Relaxed structures from a DFT study of interstitial H in amorphous In-Zn oxide (In:Zn = 1:5)

They can include metastable forms and reference structures, such as a clean host or a free molecule. Learned potentials proposed many of the starting structures, and made any amorphous part.

A periodic cell (HIn12O78Zn60, charge -1), relaxed in r2SCAN:
151
Lattice="12.2446 0 0 0 12.2446 0 0 0 12.2446" pbc="T T T"
Zn 3.781 5.362 0.025
O 9.214 11.145 0.114
O 5.803 11.246 0.287
In 9.743 6.11 0.549
Zn 7.404 10.317 0.452
Zn 7.873 3.142 0.707
In 5.864 1.037 0.902
Zn 11.893 1.603 0.851
O 0.696 6.926 1.042
O 4.06 8.401 1.024
O 5.907 3.182 1.139
O 0.815 0.073 1.15
O 10.068 8.073 1.163
Zn 4.029 10.912 1.241
O 0.986 3.065 1.324
Zn 11.828 8.669 1.507
O 3.887 0.748 1.607
In 5.677 6.976 1.564
Zn 2.283 7.912 1.641
O 1.302 9.661 1.575
Zn 2.156 1.527 1.824
Zn 0.407 5.025 1.783
O 7.809 6.385 1.828
O 4.094 5.441 2.035
O 10.467 1.173 2.063
O 10.671 5.099 2.196
In 9.639 11.412 2.171
O 7.955 10.047 2.329
Zn 8.511 8.167 2.361
Zn 10.33 3.171 2.496
O 8.402 3.171 2.571
Zn 5.051 3.772 2.795
O 11.12 10.058 2.888
O 6.324 0.638 3.01
O 4.527 10.65 3.108
In 0.787 11.133 3.088
Zn 8.091 5.032 3.225
Zn 6.508 10.914 3.245
O 2.6 7.669 3.548
O 5.744 7.76 3.499
O 2.205 0.441 3.597
Zn 2.8 5.707 3.561
Zn 7.782 1.694 3.732
O 0.952 5.12 3.684
In 4.294 0.513 3.84
Zn 4.123 8.884 3.78
O 8.988 0.102 4.006
O 6.333 4.67 4.04
Zn 11.014 5.806 4.013
Zn 10.678 1.07 4.117
O 4.182 2.632 4.137
O 11.132 2.93 4.272
O 8.91 7.921 4.277
Zn 10.507 8.993 4.447
O 12.013 12.178 4.675
Zn 5.508 6.26 4.767
Zn 1.21 8.134 4.766
Zn 7.117 8.483 4.815
O 9.287 5.104 4.871
O 11.644 7.404 4.901
Zn 0.506 3.8 5.001
O 1.299 10.066 4.978
O 6.978 10.355 5.033
Zn 1.455 0.795 5.279
O 3.768 5.482 5.352
O 7.941 2.476 5.529
Zn 8.671 11.221 5.551
Zn 9.783 3.342 5.654
Zn 6.904 4.078 5.758
O 4.151 8.85 5.763
Zn 8.838 6.688 5.9
O 1.651 2.598 6.027
In 3.638 3.401 6.008
O 6.869 6.972 6.048
O 10.198 10.091 6.033
O 4.275 11.813 5.987
Zn 2.855 10.345 6.093
Zn 12.038 10.82 6.216
Zn 5.541 10.257 6.29
O 11.76 4.694 6.504
Zn 3.464 7.109 6.463
O 1.586 7.642 6.677
Zn 7.07 1.462 6.97
In 11.991 6.652 6.985
O 10.511 2.182 7.094
O 5.217 2.253 7.087
O 0.939 12.226 7.053
Zn 0.136 1.71 7.234
O 8.093 12.026 7.195
O 6.68 4.697 7.527
O 9.959 7.181 7.472
Zn 10.01 9.163 7.743
Zn 4.657 0.438 7.773
O 6.288 9.335 7.804
Zn 6.292 6.704 7.888
Zn 9.419 0.923 8.12
Zn 11.183 3.842 8.132
O 11.949 9.71 8.124
O 2.871 10.033 8.115
O 3.316 4.097 8.155
O 4.205 6.951 8.295
Zn 5.217 3.731 8.49
Zn 4.531 8.947 8.489
Zn 7.487 10.669 8.565
Zn 1.911 11.683 8.627
O 7.874 2.008 8.723
In 1.403 8.622 8.655
Zn 7.961 3.906 8.796
O 3.169 0.89 8.913
O 0.356 2.699 8.951
Zn 2.313 2.65 8.956
O 0.751 6.573 8.969
Zn 2.769 5.77 9.14
O 9.747 4.543 9.189
O 5.996 11.957 9.189
Zn 9.389 6.545 9.277
O 9.108 9.775 9.337
O 7.416 6.66 9.528
O 10.302 0.206 9.647
Zn 11.275 10.775 9.649
Zn 11.927 1.278 10.108
Zn 6.674 1.431 10.143
O 6.262 3.751 10.12
O 0.803 11.931 10.203
O 4.994 9.124 10.371
Zn 6.438 7.921 10.693
Zn 5.228 11.029 10.678
O 1.73 8.552 10.761
Zn 3.248 0.612 10.898
O 10.372 7.104 10.866
O 2.247 2.407 11.031
Zn 10.288 3.833 10.954
Zn 7.014 5.334 10.999
O 2.272 5.467 11.054
In 0.384 6.79 11.115
O 4.97 1.476 11.203
Zn 9.384 0.603 11.397
H 3.049 2.87 11.371
In 9.622 9.091 11.369
O 11.574 9.777 11.358
O 10.827 2.064 11.531
Zn 3.485 8.775 11.474
Zn 5.036 3.386 11.62
Zn 1.123 3.871 11.715
O 11.736 4.9 11.746
O 3.207 11.023 11.662
O 5.547 6.335 11.818
O 7.705 1.457 11.921
O 8.635 4.58 11.864
In 1.089 10.732 11.946
O 7.678 8.578 11.967

A periodic cell (HIn12O78Zn60, charge -1), relaxed in HSE06:
151
Lattice="12.2446 0 0 0 12.2446 0 0 0 12.2446" pbc="T T T"
O 9.238 11.154 0.127
O 5.816 11.239 0.299
In 9.736 6.122 0.548
Zn 7.432 10.33 0.452
Zn 7.865 3.138 0.704
In 5.87 1.022 0.903
Zn 11.902 1.615 0.855
O 0.677 6.958 1.027
O 4.04 8.415 1.031
O 0.82 0.083 1.153
O 5.925 3.136 1.153
O 10.052 8.07 1.153
Zn 4.045 10.901 1.242
O 0.985 3.077 1.327
Zn 11.812 8.713 1.438
O 3.897 0.744 1.609
In 5.625 6.955 1.573
Zn 2.261 7.93 1.649
O 1.304 9.69 1.574
Zn 2.163 1.524 1.819
Zn 0.378 5.057 1.78
O 7.778 6.398 1.822
O 10.469 1.179 2.055
O 4.092 5.437 2.059
O 10.648 5.12 2.203
In 9.646 11.415 2.171
Zn 8.499 8.168 2.349
O 7.964 10.056 2.329
Zn 10.326 3.185 2.51
O 8.408 3.176 2.57
Zn 5.055 3.762 2.789
O 11.122 10.069 2.875
O 6.323 0.63 3.016
O 4.533 10.651 3.119
In 0.792 11.134 3.085
Zn 8.079 5.037 3.211
Zn 6.515 10.911 3.251
O 2.586 7.671 3.55
O 5.734 7.75 3.492
O 2.22 0.425 3.591
Zn 2.795 5.71 3.57
Zn 7.786 1.693 3.721
O 0.943 5.127 3.675
In 4.298 0.509 3.824
Zn 4.119 8.879 3.777
O 8.998 0.101 3.995
O 6.332 4.665 4.045
Zn 10.993 5.817 4.021
Zn 10.694 1.065 4.092
O 4.191 2.616 4.153
O 11.131 2.929 4.274
O 8.911 7.92 4.269
Zn 10.507 8.995 4.435
O 12.032 12.185 4.655
Zn 5.505 6.25 4.76
Zn 1.204 8.139 4.776
Zn 7.112 8.463 4.802
O 9.272 5.103 4.881
O 11.636 7.405 4.913
Zn 0.502 3.812 4.998
O 1.3 10.07 4.973
O 6.987 10.334 5.031
Zn 1.474 0.794 5.268
O 3.768 5.47 5.364
O 7.942 2.47 5.523
Zn 8.674 11.217 5.542
Zn 9.781 3.331 5.647
Zn 6.938 4.089 5.753
O 4.147 8.839 5.76
Zn 8.842 6.699 5.9
O 1.664 2.605 6.003
In 3.65 3.39 6.012
O 6.868 6.96 6.049
O 10.214 10.096 6.024
O 4.276 11.807 5.992
Zn 2.859 10.333 6.099
Zn 12.047 10.833 6.201
Zn 5.54 10.249 6.273
O 11.764 4.704 6.51
Zn 3.452 7.104 6.471
O 1.574 7.637 6.683
Zn 7.081 1.47 6.974
In 11.988 6.651 6.986
O 0.943 12.236 7.04
O 5.211 2.241 7.093
O 10.519 2.181 7.089
Zn 0.15 1.725 7.213
O 8.103 12.026 7.184
O 6.683 4.681 7.528
O 9.967 7.184 7.476
Zn 10.042 9.166 7.739
Zn 4.648 0.431 7.786
O 6.278 9.343 7.798
Zn 6.294 6.68 7.891
Zn 9.427 0.918 8.121
Zn 11.177 3.835 8.128
O 11.96 9.723 8.144
O 2.857 10.018 8.117
O 3.325 4.085 8.154
O 4.198 6.949 8.298
Zn 5.228 3.713 8.503
Zn 4.532 8.945 8.495
Zn 7.49 10.667 8.549
Zn 1.896 11.678 8.623
O 7.886 1.998 8.716
In 1.394 8.618 8.656
Zn 7.956 3.896 8.821
O 3.157 0.876 8.921
O 0.359 2.692 8.931
Zn 2.317 2.648 8.969
O 0.72 6.594 8.958
O 9.75 4.536 9.196
Zn 2.775 5.759 9.154
O 6.005 11.95 9.185
Zn 9.382 6.537 9.284
O 9.136 9.785 9.331
O 7.406 6.643 9.537
O 10.309 0.21 9.652
Zn 11.279 10.775 9.679
Zn 11.931 1.283 10.098
O 6.295 3.719 10.126
Zn 6.696 1.422 10.15
O 0.79 11.916 10.205
O 4.99 9.133 10.372
Zn 6.428 7.917 10.712
O 1.724 8.55 10.745
Zn 5.236 11.037 10.688
Zn 3.246 0.632 10.909
O 10.377 7.111 10.865
O 2.222 2.403 11.028
Zn 10.29 3.85 10.974
Zn 6.975 5.321 11.021
O 2.217 5.506 11.043
In 0.384 6.792 11.11
O 4.995 1.421 11.204
Zn 9.407 0.612 11.411
H 3.004 2.901 11.367
In 9.631 9.09 11.355
O 11.577 9.783 11.419
O 10.847 2.075 11.527
Zn 3.48 8.78 11.47
Zn 5 3.333 11.619
Zn 1.131 3.897 11.73
O 3.202 11.033 11.664
O 11.727 4.918 11.777
O 5.546 6.373 11.829
O 7.719 1.444 11.926
O 8.634 4.596 11.879
O 7.699 8.617 11.924
In 1.099 10.755 11.954
Zn 3.786 5.275 12.234

A periodic cell (HIn12O78Zn60, charge -1), relaxed in r2SCAN:
151
Lattice="12.2446 0 0 0 12.2446 0 0 0 12.2446" pbc="T T T"
O 9.175 11.152 0.092
Zn 7.358 10.27 0.437
O 5.766 11.196 0.42
Zn 7.731 3.191 0.65
O 2.524 5.157 0.564
In 9.477 6.179 0.616
O 3.831 7.79 0.668
In 5.868 1.012 0.931
Zn 11.846 1.532 0.873
O 5.712 3.171 1.025
O 0.437 7.042 0.984
O 0.754 0 1.215
O 9.93 8.136 1.216
H 3.172 5.029 1.318
Zn 3.921 11.077 1.285
O 0.904 2.907 1.407
Zn 0.429 5.063 1.591
In 5.56 6.719 1.567
Zn 2.141 7.821 1.581
Zn 11.722 8.656 1.616
O 1.264 9.626 1.605
O 3.869 0.814 1.68
Zn 2.099 1.474 1.924
O 7.723 6.33 1.908
O 10.376 1.151 2.042
O 10.649 5.072 2.038
In 9.581 11.401 2.166
O 7.902 10.068 2.323
Zn 10.276 3.17 2.441
Zn 8.355 8.179 2.403
O 8.326 3.148 2.505
O 4.232 5.331 2.482
Zn 5.093 3.612 2.854
O 11.072 10.068 2.912
O 6.299 0.654 3.05
O 4.465 10.618 3.082
In 0.759 11.084 3.129
Zn 6.443 10.907 3.217
Zn 8.091 4.963 3.29
O 5.691 7.746 3.419
O 2.526 7.669 3.497
O 2.198 0.363 3.649
O 0.861 5.124 3.586
Zn 2.714 5.707 3.668
Zn 7.794 1.694 3.754
Zn 4.069 8.848 3.757
In 4.28 0.478 3.913
Zn 11.095 5.784 3.877
O 8.961 0.085 4.009
Zn 10.652 1.058 4.089
O 6.374 4.524 4.131
O 4.154 2.566 4.2
O 11.117 2.915 4.213
O 8.834 7.956 4.281
Zn 10.456 8.975 4.441
Zn 5.45 6.154 4.624
O 11.98 12.178 4.694
O 9.396 5.112 4.798
Zn 1.204 8.136 4.804
Zn 7.009 8.465 4.824
Zn 0.492 3.789 4.936
O 11.624 7.404 4.855
O 1.259 10.054 5.032
O 6.933 10.354 5.009
Zn 1.407 0.802 5.292
O 3.733 5.485 5.397
Zn 8.638 11.19 5.534
O 8.072 2.455 5.555
Zn 9.896 3.382 5.693
O 4.105 8.887 5.722
Zn 6.918 3.978 5.839
Zn 8.799 6.654 5.806
O 6.824 6.881 5.942
O 1.64 2.622 5.989
In 3.642 3.403 6.024
O 10.167 10.076 6.013
O 4.263 11.81 6.003
Zn 2.817 10.36 6.14
Zn 12 10.843 6.247
Zn 5.51 10.253 6.282
Zn 3.48 7.143 6.448
O 11.787 4.687 6.488
O 1.571 7.574 6.718
In 11.89 6.669 6.935
Zn 7.18 1.413 6.986
O 5.36 2.238 6.999
O 0.934 12.241 7.085
O 10.599 2.261 7.184
O 8.223 12.028 7.217
Zn 0.238 1.767 7.305
O 9.836 7.173 7.42
O 6.878 4.665 7.599
Zn 9.971 9.126 7.69
Zn 4.707 0.464 7.772
Zn 6.434 6.754 7.826
O 6.351 9.341 7.751
Zn 9.516 0.958 8.143
O 3.508 4.106 8.078
O 4.465 7.06 8.13
O 11.922 9.785 8.08
Zn 11.4 3.918 8.216
O 2.843 10.015 8.162
Zn 5.402 3.615 8.441
Zn 4.596 9.031 8.524
Zn 8.284 3.871 8.644
Zn 7.503 10.688 8.556
Zn 1.938 11.729 8.648
In 1.324 8.601 8.654
O 3.2 0.959 8.838
O 7.934 2.031 8.771
O 0.507 2.726 9.015
O 0.212 6.814 8.984
Zn 2.469 2.789 9.073
O 6.059 11.977 9.124
O 9.924 4.595 9.24
Zn 3.479 5.765 9.203
Zn 9.407 6.562 9.277
O 9.145 9.788 9.332
O 7.425 6.63 9.53
Zn 11.069 10.733 9.559
O 10.402 0.26 9.687
Zn 12.006 1.331 10.178
Zn 6.654 1.495 10.168
O 5.981 3.576 10.254
O 5.075 9.249 10.395
O 1.117 12.189 10.405
Zn 6.398 7.864 10.725
O 1.672 8.527 10.749
Zn 5.232 11.236 10.746
Zn 6.971 5.145 10.822
Zn 3.035 0.7 10.891
O 2.783 2.72 11.04
O 10.23 7.056 10.983
Zn 10.462 3.952 11.064
In 0.17 6.895 11.09
O 4.96 1.102 11.213
O 11.541 9.808 11.235
Zn 9.394 0.659 11.438
Zn 3.462 8.949 11.386
In 9.591 9.109 11.42
Zn 3.634 6.194 11.532
O 10.822 2.103 11.553
Zn 4.607 3.119 11.595
O 12.132 4.83 11.589
O 8.635 4.548 11.811
O 5.667 6.22 11.785
O 3.157 10.933 11.765
O 7.677 1.456 11.94
Zn 1.443 3.712 11.893
O 7.662 8.544 11.964
In 1.025 10.704 11.976

A periodic cell (HIn12O78Zn60, charge -1), relaxed in HSE06:
151
Lattice="12.2446 0 0 0 12.2446 0 0 0 12.2446" pbc="T T T"
O 9.196 11.158 0.104
Zn 7.378 10.292 0.436
O 5.775 11.203 0.414
Zn 7.727 3.185 0.649
O 2.507 5.171 0.603
In 9.474 6.187 0.618
O 3.824 7.796 0.673
In 5.86 1.011 0.927
Zn 11.847 1.535 0.883
O 5.711 3.156 1.025
O 0.427 7.06 0.964
O 0.748 -0.001 1.233
O 9.923 8.137 1.201
H 3.166 5.041 1.34
Zn 3.936 11.086 1.284
O 0.91 2.898 1.41
Zn 0.423 5.089 1.589
In 5.546 6.716 1.575
Zn 2.129 7.83 1.58
Zn 11.715 8.678 1.578
O 1.262 9.64 1.605
O 3.873 0.816 1.685
Zn 2.095 1.458 1.938
O 7.718 6.343 1.897
O 10.369 1.151 2.038
O 10.643 5.086 2.034
In 9.589 11.398 2.168
O 7.909 10.078 2.318
Zn 8.361 8.188 2.394
O 8.328 3.152 2.502
Zn 10.272 3.182 2.452
O 4.232 5.328 2.482
Zn 5.09 3.61 2.857
O 11.072 10.07 2.904
O 6.294 0.655 3.044
O 4.475 10.618 3.083
In 0.761 11.076 3.135
Zn 6.452 10.912 3.22
Zn 8.088 4.97 3.279
O 5.687 7.737 3.414
O 2.518 7.67 3.496
O 0.856 5.128 3.587
O 2.212 0.338 3.65
Zn 7.802 1.687 3.741
Zn 2.714 5.714 3.673
Zn 4.069 8.846 3.755
In 4.285 0.472 3.905
Zn 11.092 5.786 3.882
O 8.97 0.079 4.001
Zn 10.666 1.049 4.069
O 6.376 4.529 4.124
O 4.163 2.552 4.213
O 11.114 2.911 4.212
O 8.836 7.96 4.272
Zn 10.46 8.976 4.443
Zn 5.454 6.15 4.627
O 11.995 12.178 4.679
O 9.39 5.114 4.798
Zn 1.203 8.134 4.814
Zn 7.011 8.452 4.816
Zn 0.486 3.791 4.935
O 11.622 7.403 4.867
O 1.259 10.053 5.032
O 6.939 10.341 5.005
Zn 1.424 0.788 5.29
O 3.735 5.474 5.398
O 8.071 2.45 5.546
Zn 8.641 11.188 5.532
Zn 9.893 3.374 5.682
O 4.103 8.877 5.718
Zn 6.94 3.98 5.823
Zn 8.81 6.666 5.802
O 6.832 6.876 5.945
O 1.648 2.618 5.968
In 3.643 3.393 6.021
O 10.178 10.079 6.014
O 4.258 11.809 5.998
Zn 2.821 10.344 6.147
Zn 12.007 10.849 6.244
Zn 5.506 10.255 6.263
O 11.793 4.692 6.491
Zn 3.473 7.136 6.454
O 1.563 7.566 6.726
In 11.89 6.663 6.935
Zn 7.185 1.421 6.986
O 5.354 2.223 6.999
O 0.929 0.005 7.08
O 10.599 2.264 7.182
O 8.226 12.031 7.211
Zn 0.244 1.782 7.288
O 9.848 7.178 7.421
O 6.884 4.652 7.588
Zn 10 9.129 7.696
O 6.331 9.368 7.749
Zn 4.694 0.462 7.777
Zn 6.427 6.723 7.826
Zn 9.515 0.96 8.145
O 3.511 4.088 8.064
O 4.464 7.047 8.127
O 11.933 9.802 8.1
Zn 11.389 3.915 8.213
O 2.827 10.002 8.163
Zn 5.408 3.607 8.429
Zn 4.592 9.018 8.524
Zn 7.502 10.694 8.546
Zn 1.92 11.721 8.647
Zn 8.276 3.863 8.655
In 1.311 8.595 8.653
O 3.186 0.945 8.844
O 7.934 2.026 8.768
O 0.503 2.724 9.002
O 0.19 6.822 8.976
Zn 2.466 2.784 9.075
O 6.06 11.984 9.132
O 9.918 4.588 9.246
Zn 3.47 5.752 9.201
Zn 9.405 6.556 9.281
O 9.16 9.791 9.334
O 7.421 6.621 9.532
Zn 11.071 10.736 9.586
O 10.4 0.265 9.689
Zn 12 1.335 10.167
Zn 6.658 1.484 10.173
O 5.995 3.578 10.243
O 5.058 9.244 10.395
O 1.106 12.186 10.412
Zn 6.394 7.866 10.735
O 1.67 8.485 10.727
Zn 5.233 11.227 10.745
Zn 6.961 5.155 10.843
Zn 3.029 0.706 10.887
O 2.786 2.729 11.037
O 10.234 7.058 10.987
Zn 10.467 3.957 11.074
In 0.169 6.885 11.079
O 4.954 1.097 11.219
O 11.546 9.821 11.271
Zn 3.442 8.956 11.388
In 9.598 9.108 11.414
Zn 9.403 0.665 11.45
O 10.834 2.104 11.557
Zn 4.621 3.106 11.579
O 12.142 4.835 11.589
Zn 3.621 6.195 11.554
O 8.638 4.558 11.825
O 5.666 6.232 11.807
O 3.139 10.931 11.774
O 7.673 1.45 11.944
Zn 1.46 3.718 11.917
O 7.671 8.579 11.934
In 1.02 10.732 11.995
